Relaxed surfaces of Al2IrO6 (P42/mnm)

Miller indices refer to the conventional cell with roughly a = 4.5 Å, c = 8.9 Å. A slab's termination, or an adsorbate's site, needn't be the most stable one. Unless it was free, the lattice is the bulk crystal's, which may come from another functional.

A (110) slab with O added as an adsorbate (Al16Ir8O49, net moment 0.4 μB), relaxed in r2SCAN with the first 54 atoms held:
73
Lattice="6.2204 0 0 0 8.8126 0 0 0 27.4196" pbc="T T F"
O 3.11 4.406 5.907
O 0 1.491 6.563
O 0 7.322 6.563
Ir 0 0 7.634
O 1.965 0 7.648
O 4.256 0 7.648
Ir 3.11 4.406 7.621
O 1.872 2.85 7.678
O 4.348 2.85 7.678
O 1.872 5.963 7.678
O 4.348 5.963 7.678
Al 3.11 1.441 7.951
Al 0 2.793 7.974
Al 0 6.019 7.974
Al 3.11 7.372 7.951
O 0 4.406 8.83
O 0 1.392 9.065
O 0 7.421 9.065
O 3.11 4.406 9.558
O 3.11 1.507 9.731
O 3.11 7.306 9.731
Al 0 1.474 10.905
O 1.235 2.916 10.858
O 4.985 2.916 10.858
Al 3.11 2.956 10.902
Ir 0 4.406 10.891
O 1.235 5.897 10.858
Al 3.11 5.857 10.902
O 4.985 5.897 10.858
Al 0 7.338 10.905
O 1.234 0 10.955
Ir 3.11 0 10.968
O 4.986 0 10.955
O 3.11 4.406 12.116
O 3.11 1.528 12.163
O 3.11 7.284 12.163
O 0 1.528 12.757
O 0 4.406 12.804
O 0 7.284 12.757
Ir 0 0 13.952
O 1.876 0 13.964
O 4.345 0 13.964
Al 3.11 1.474 14.015
Al 0 2.956 14.018
Ir 3.11 4.406 14.028
Al 0 5.857 14.018
Al 3.11 7.338 14.015
O 1.875 2.916 14.062
O 4.346 2.916 14.062
O 1.875 5.897 14.062
O 4.346 5.897 14.062
O 0 1.507 15.188
O 0 7.306 15.188
O 0 4.406 15.361
O 3.11 1.451 15.905
O 3.11 4.406 15.906
O 3.11 7.362 15.905
Al 0 1.437 16.96
Al 0 7.376 16.96
Al 3.11 2.914 17.138
Al 3.11 5.899 17.138
O 1.215 2.854 17.22
O 5.005 2.854 17.22
O 1.215 5.959 17.22
O 5.005 5.959 17.22
O 1.148 0 17.262
Ir 3.11 0 17.274
O 5.073 0 17.262
Ir 0 4.406 17.306
O 3.11 4.406 18.327
O 3.11 1.449 18.382
O 3.11 7.363 18.382
O 0 4.406 19.009

A (110) slab with O added as an adsorbate (Al16Ir8O49, net moment 0.7 μB), relaxed in r2SCAN with the first 54 atoms held:
73
Lattice="6.2204 0 0 0 8.8126 0 0 0 27.4196" pbc="T T F"
O 3.11 4.406 5.907
O 0 1.491 6.563
O 0 7.322 6.563
Ir 0 0 7.634
O 1.965 0 7.648
O 4.256 0 7.648
Ir 3.11 4.406 7.621
O 1.872 2.85 7.678
O 4.348 2.85 7.678
O 1.872 5.963 7.678
O 4.348 5.963 7.678
Al 3.11 1.441 7.951
Al 0 2.793 7.974
Al 0 6.019 7.974
Al 3.11 7.372 7.951
O 0 4.406 8.83
O 0 1.392 9.065
O 0 7.421 9.065
O 3.11 4.406 9.558
O 3.11 1.507 9.731
O 3.11 7.306 9.731
Al 0 1.474 10.905
O 1.235 2.916 10.858
O 4.985 2.916 10.858
Al 3.11 2.956 10.902
Ir 0 4.406 10.891
O 1.235 5.897 10.858
Al 3.11 5.857 10.902
O 4.985 5.897 10.858
Al 0 7.338 10.905
O 1.234 0 10.955
Ir 3.11 0 10.968
O 4.986 0 10.955
O 3.11 4.406 12.116
O 3.11 1.528 12.163
O 3.11 7.284 12.163
O 0 1.528 12.757
O 0 4.406 12.804
O 0 7.284 12.757
Ir 0 0 13.952
O 1.876 0 13.964
O 4.345 0 13.964
Al 3.11 1.474 14.015
Al 0 2.956 14.018
Ir 3.11 4.406 14.028
Al 0 5.857 14.018
Al 3.11 7.338 14.015
O 1.875 2.916 14.062
O 4.346 2.916 14.062
O 1.875 5.897 14.062
O 4.346 5.897 14.062
O 0 1.507 15.188
O 0 7.306 15.188
O 0 4.406 15.361
O 3.11 1.397 15.865
O 3.11 7.409 15.865
O 3.11 4.397 16.109
Al 0 1.428 16.98
Al 3.11 2.787 16.971
Al 3.11 6.011 16.965
Al 0 7.361 16.984
Ir 0 4.391 17.219
O 1.233 2.845 17.311
O 4.987 2.845 17.311
O 1.235 5.95 17.285
O 4.985 5.95 17.285
O 1.145 8.805 17.275
Ir 3.11 8.806 17.292
O 5.075 8.805 17.275
O 3.11 1.473 18.376
O 3.11 7.325 18.374
O 0 4.571 19.198
O 0 5.684 19.761

A (110) slab with Cl added as an adsorbate (Al16ClIr8O48, net moment 1.3 μB), relaxed in r2SCAN with the first 54 atoms held:
73
Lattice="6.2204 0 0 0 8.8126 0 0 0 27.4196" pbc="T T F"
O 3.11 4.406 5.907
O 0 1.491 6.563
O 0 7.322 6.563
Ir 0 0 7.634
O 1.965 0 7.648
O 4.256 0 7.648
Ir 3.11 4.406 7.621
O 1.872 2.85 7.678
O 4.348 2.85 7.678
O 1.872 5.963 7.678
O 4.348 5.963 7.678
Al 3.11 1.441 7.951
Al 0 2.793 7.974
Al 0 6.019 7.974
Al 3.11 7.372 7.951
O 0 4.406 8.83
O 0 1.392 9.065
O 0 7.421 9.065
O 3.11 4.406 9.558
O 3.11 1.507 9.731
O 3.11 7.306 9.731
Al 0 1.474 10.905
O 1.235 2.916 10.858
O 4.985 2.916 10.858
Al 3.11 2.956 10.902
Ir 0 4.406 10.891
O 1.235 5.897 10.858
Al 3.11 5.857 10.902
O 4.985 5.897 10.858
Al 0 7.338 10.905
O 1.234 0 10.955
Ir 3.11 0 10.968
O 4.986 0 10.955
O 3.11 4.406 12.116
O 3.11 1.528 12.163
O 3.11 7.284 12.163
O 0 1.528 12.757
O 0 4.406 12.804
O 0 7.284 12.757
Ir 0 0 13.952
O 1.876 0 13.964
O 4.345 0 13.964
Al 3.11 1.474 14.015
Al 0 2.956 14.018
Ir 3.11 4.406 14.028
Al 0 5.857 14.018
Al 3.11 7.338 14.015
O 1.875 2.916 14.062
O 4.346 2.916 14.062
O 1.875 5.897 14.062
O 4.346 5.897 14.062
O 0 1.507 15.188
O 0 7.306 15.188
O 0 4.406 15.361
O 3.11 1.446 15.89
O 3.11 7.366 15.89
O 3.11 4.406 15.973
Al 0 1.437 16.957
Al 0 7.376 16.957
Al 3.11 2.878 17.109
Al 3.11 5.935 17.109
O 1.211 2.849 17.201
O 5.01 2.849 17.201
O 1.211 5.963 17.201
O 5.01 5.963 17.201
O 1.148 0 17.254
Ir 3.11 0 17.263
O 5.072 0 17.254
Ir 0 4.406 17.29
O 3.11 1.441 18.374
O 3.11 7.372 18.374
Cl 3.11 4.406 18.905
O 0 4.406 18.988
